Relaxed surfaces of LaMgGa (P-62m)

Miller indices refer to the conventional cell with roughly a = 7.5 Å, c = 4.5 Å. A slab's termination, or an adsorbate's site, needn't be the most stable one. Unless it was free, the lattice is the bulk crystal's, which may come from another functional.

A (11-21) slab (12 Ga, 12 La and 12 Mg atoms), relaxed in PBEsol with the first 18 atoms held:
36
Lattice="8.7721 0 0 -0.8016 8.7354 0 0 0 25.8246" pbc="T T F"
Mg 3.613 3.96 10.717
Ga 5.581 6.116 10.762
La 1.353 1.482 11.203
Mg 6.804 0.172 11.509
Mg -0.45 6.791 11.509
La 6.934 3.524 11.99
La 2.876 7.227 11.99
Ga 4.386 1.602 12.211
Ga 1.195 4.514 12.211
Mg 6.003 6.579 13.614
Ga 0 0 13.659
La 3.742 4.101 14.1
Mg 2.741 0.675 14.406
Mg 0.422 2.791 14.406
La 6.067 1.11 14.887
La 0.551 6.143 14.887
Ga 6.776 4.221 15.108
Ga 3.584 7.133 15.108
Mg 1.302 1.427 7.929
Ga 3.129 3.429 8.087
La 6.947 7.614 8.429
Mg 5.806 4.01 8.564
Mg 3.462 6.148 8.564
La 4.537 0.874 9.105
La 0.456 4.598 9.105
Ga 7.573 1.838 9.268
Ga 1.138 7.709 9.268
Ga 2.364 2.591 16.523
Mg 0.423 0.464 16.621
La 6.126 6.714 17.054
Mg 5.054 3.294 17.321
Mg 2.818 5.334 17.321
La 3.671 0.008 17.747
La -0.328 3.657 17.747
Ga 6.66 1.04 17.826
Ga 0.427 6.727 17.826

A (11-20) slab (9 Ga, 9 La and 9 Mg atoms), relaxed in PBEsol with the first 9 atoms held:
27
Lattice="4.5784 0 0 0 12.96 0 0 0 25.8412" pbc="T T F"
Mg 2.289 4.91 11.561
Mg 2.289 8.05 11.561
Ga 2.289 2.16 12.467
Ga 0 6.48 12.467
Ga 2.289 10.8 12.467
La 0 0 13.037
La 0 3.733 14.053
La 0 9.227 14.053
Mg 2.289 6.48 14.28
Mg 2.289 1.647 8.015
Mg 2.289 11.313 8.015
Ga 0 0 8.733
Ga 2.289 4.365 8.802
Ga 2.289 8.595 8.802
La 0 6.48 9.283
La 0 2.754 10.241
La 0 10.206 10.241
Mg 2.289 0 10.555
Mg 2.289 1.564 15.296
Mg 2.289 11.396 15.296
Ga 0 0 16.17
Ga 2.289 4.298 16.309
Ga 2.289 8.662 16.309
La 0 6.48 16.77
La 0 2.655 17.681
La 0 10.305 17.681
Mg 2.289 0 18.003

A (20-21) slab (24 Ga, 24 La and 24 Mg atoms), relaxed in PBEsol with the first 34 atoms held:
72
Lattice="11.8252 0 0 -4.7345 14.1962 0 0 0 26.219" pbc="T T F"
Ga 5.318 5.717 11.346
Ga 2.951 12.815 11.346
La 8.455 5.092 11.384
La 6.087 12.19 11.384
Mg 0.626 1.164 11.746
Mg -1.741 8.262 11.746
Ga 3.545 1.182 11.787
Mg 5.891 2.92 11.828
La 2.542 4.191 11.787
Ga 1.178 8.28 11.787
Mg 3.524 10.018 11.828
La 0.175 11.289 11.787
La 9.097 1.362 12.19
Ga -0.595 3.745 12.228
La 6.73 8.461 12.19
Ga -2.962 10.844 12.228
Mg 5.891 0.054 13.109
Mg 3.524 7.152 13.109
La 0.175 6.274 14.029
Ga 8.863 6.9 13.991
La -2.193 13.372 14.029
Ga 6.496 13.998 13.991
Mg 4.171 2.346 14.391
Ga 7.091 2.365 14.432
La 6.087 5.373 14.432
Mg 1.804 9.445 14.391
Ga 4.723 9.463 14.432
La 3.72 12.472 14.432
Mg 9.437 4.103 14.473
Mg 7.069 11.201 14.473
La 0.818 2.545 14.835
La -1.55 9.643 14.835
Ga 2.951 4.928 14.873
Ga 0.583 12.026 14.873
Mg 8.146 4.967 8.141
Ga 1.821 4.523 8.85
Ga -0.527 11.664 8.838
La 4.88 3.945 8.853
La 2.546 11.042 8.865
Mg 9.049 0.016 9.11
Mg 2.186 1.734 9.148
La -0.937 2.953 9.133
Mg 6.487 7.206 9.054
Mg -0.285 8.909 9.123
La 8.36 10.287 9.11
Ga 9.294 7.273 9.277
Ga 7.083 14.19 9.261
Ga 7.702 2.519 9.514
La 5.597 0.135 9.573
La 3.155 7.252 9.567
Ga 5.257 9.613 9.643
Mg -0.124 5.994 10.382
Mg -2.422 13.104 10.466
Mg 9.486 1.307 15.833
Mg 7.091 8.396 15.753
La 3.748 7.439 16.648
Ga 0.661 8.074 16.573
La 6.095 0.307 16.651
Ga 2.971 0.941 16.701
Ga -1.155 3.773 16.944
Ga -3.551 10.658 16.959
Mg 7.905 3.737 17.105
La -2.212 6.754 17.111
Mg 5.465 10.732 17.065
Mg -1.348 12.335 17.108
La 7.229 13.576 17.085
Mg 1.123 5.41 17.165
La 4.383 3.778 17.351
Ga 6.474 6.117 17.366
La 1.953 10.845 17.367
Ga 4.051 13.145 17.381
Mg 1.163 2.634 18.079

A (0001) slab (9 Ga, 9 La and 9 Mg atoms), relaxed in PBEsol with the first 9 atoms held:
27
Lattice="7.4824 0 0 -3.7412 6.48 0 0 0 27.0861" pbc="T T F"
Ga 0 0 12.398
La 4.311 0 12.398
La 1.586 2.747 12.398
La -2.155 3.733 12.398
Mg 1.813 0 14.688
Mg -0.906 1.57 14.688
Ga 3.741 2.16 14.688
Ga 0 4.32 14.688
Mg 2.835 4.91 14.688
Ga 0 0 7.825
La 4.355 0 7.916
La 1.564 2.708 7.916
La -2.178 3.772 7.916
Mg 1.797 0 10.087
Mg -0.898 1.556 10.087
Ga 3.741 2.16 10.055
Ga 0 4.32 10.055
Mg 2.843 4.924 10.087
Ga 0 0 16.971
La 4.352 0 16.996
La 1.565 2.711 16.996
La -2.176 3.769 16.996
Ga 3.741 2.16 19.05
Ga 0 4.32 19.05
Mg 1.878 0 19.236
Mg -0.939 1.626 19.236
Mg 2.802 4.854 19.236

A (21-31) slab (15 Ga, 15 La and 15 Mg atoms), relaxed in PBEsol with the first 17 atoms held:
45
Lattice="8.7721 0 0 1.5881 11.7181 0 0 0 26.1093" pbc="T T F"
La 8.522 10.591 11.553
La 3.742 1.045 11.81
Ga 6.776 2.059 11.779
Ga 4.779 6.508 12.139
Mg 5.201 9.397 12.173
Ga 2.783 10.956 12.499
Mg 2.811 4.407 12.629
Mg 7.52 7.347 12.696
La 2.074 7.887 13.055
La 0.551 2.127 13.712
Ga 9.165 5.313 13.939
La 6.132 4.299 13.97
Mg 6.003 0.933 14.332
Ga 7.169 9.762 14.299
Ga 3.584 2.492 14.659
Mg 5.201 7.661 14.788
Mg 9.91 10.6 14.856
Ga 8.685 0.033 8.107
Mg 9.039 2.821 8.077
Mg 8.45 9.772 8.372
Ga 6.815 4.436 8.469
Mg 2.55 0.642 8.566
La 5.998 1.452 8.766
La 6.161 7.318 9.442
Ga 6.003 10.499 9.59
La 2.923 9.488 9.668
Ga 2.395 3.168 9.999
Mg 2.653 6.004 9.955
Ga 9.134 7.718 10.301
Mg 0.371 1.142 10.576
Mg 5.056 4.099 10.595
La 8.488 4.632 10.93
La 4.477 11.125 15.12
La 2.924 5.367 15.913
La 8.511 7.535 16.115
Ga 2.769 8.596 16.125
Ga 7.913 1.305 16.431
Mg 8.355 4.14 16.544
Ga 5.97 5.72 16.783
Mg 1.868 2.141 17.026
Mg 7.584 10.972 17
La 5.23 2.651 17.352
La 5.254 8.61 17.864
Ga 3.47 0.019 18.049
La 2.147 10.839 18.099
